Relaxed structures from a DFT study of gaseous CrCl2; name: chromium dichloride

They can include metastable forms and fragments. An ion may have rearranged or come apart. Learned potentials proposed many of the starting structures.

The neutral form of CrCl2 (2 Cl and 1 Cr atoms, quintet), relaxed in ωB97X-D3(BJ):
3
pbc="F F F"
Cr 0.214 0.318 0.241
Cl -1.835 0.181 0.965
Cl 1.621 -0.498 -1.206

The cation of CrCl2 (2 Cl and 1 Cr atoms, charge +1, quartet), relaxed in ωB97X-D3(BJ):
3
pbc="F F F"
Cr 0.314 0.454 0.346
Cl -1.66 0.093 0.77
Cl 1.347 -0.548 -1.116

The anion of CrCl2 (2 Cl and 1 Cr atoms, charge -1, sextet), relaxed in ωB97X-D3(BJ):
3
pbc="F F F"
Cr -0.002 -0.004 -0.002
Cl -1.944 0.384 1.216
Cl 1.946 -0.381 -1.214
